Relaxed point defects in Zr4N3 (C2/m)

Each is one defect in a periodic cell, named by the atoms that it adds and removes. Nearby atoms may have rearranged, and its site needn't be the most stable one. Unless it was free, the lattice is the bulk crystal's, which may come from another functional.

One interstitial Ni atom (N30NiZr40, net moment 0.4 μB), relaxed in r2SCAN with the lattice free:
71
Lattice="-4.3713 -8.1536 -5.5529 10.8356 0 0.0033 -21.6712 -16.3071 -0.0065" pbc="T T T"
N -9.791 -16.317 -5.53
N -9.791 -13.044 -5.53
Zr -16.721 -22.834 -4.959
Zr -22.101 -21.198 -4.929
Zr -16.705 -19.58 -4.92
Zr -11.278 -17.94 -4.911
Zr -5.845 -16.313 -4.88
Zr -11.279 -14.68 -4.904
Zr -5.845 -13.047 -4.88
Zr -0.442 -11.421 -4.908
Zr -5.87 -9.78 -4.917
Zr -0.43 -8.162 -4.923
N -18.193 -21.196 -4.213
N -12.714 -19.558 -4.201
N -18.156 -17.944 -4.195
N -12.737 -16.312 -4.198
N -7.307 -14.68 -4.167
N -1.902 -13.048 -4.195
N -7.32 -11.416 -4.192
N -1.878 -9.803 -4.198
N 3.479 -8.164 -4.207
N -1.882 -6.527 -4.193
Zr -14.119 -21.178 -3.536
Zr -19.584 -19.566 -3.519
Zr -14.153 -17.949 -3.513
Zr -8.726 -16.313 -3.497
Zr -14.161 -14.68 -3.528
Zr -8.726 -13.047 -3.497
Zr -3.318 -11.411 -3.51
Zr -8.748 -9.794 -3.516
Zr -3.283 -8.182 -3.533
Zr 2.077 -6.527 -3.518
Ni -4.891 -6.527 -2.783
Zr -17.3 -17.949 -2.06
Zr -11.891 -16.313 -2.073
Zr -11.891 -13.047 -2.073
Zr -6.464 -11.411 -2.057
Zr -1.033 -9.794 -2.05
Zr -1.033 -3.259 -2.05
Zr -6.456 -14.68 -2.042
Zr -6.498 -8.182 -2.034
Zr -1.023 -6.527 -2.046
Zr 4.337 -4.871 -2.031
N -13.297 -17.944 -1.378
N -18.716 -16.312 -1.375
N -13.31 -14.68 -1.403
N -7.88 -13.048 -1.372
N -13.297 -11.416 -1.378
N -7.903 -9.803 -1.369
N -2.425 -8.164 -1.356
N 2.936 -6.527 -1.37
N -2.425 -4.889 -1.356
N 2.932 -3.25 -1.366
Zr -14.772 -16.313 -0.69
Zr -9.338 -14.68 -0.666
Zr -14.772 -13.047 -0.69
Zr -9.34 -11.421 -0.659
Zr 1.496 -1.632 -0.655
Zr -3.912 -9.78 -0.65
Zr -9.352 -8.162 -0.644
Zr -3.896 -6.527 -0.611
Zr 1.484 -4.891 -0.64
Zr 6.923 -3.273 -0.646
N -10.826 -16.317 -0.04
N -16.251 -14.68 -0.009
N -10.826 -13.044 -0.04
N -5.41 -11.409 -0.009
N -10.836 -9.798 -0.008
N 0.005 -6.527 -0.008
N 0 -3.255 -0.005
N 5.426 -1.645 -0.005
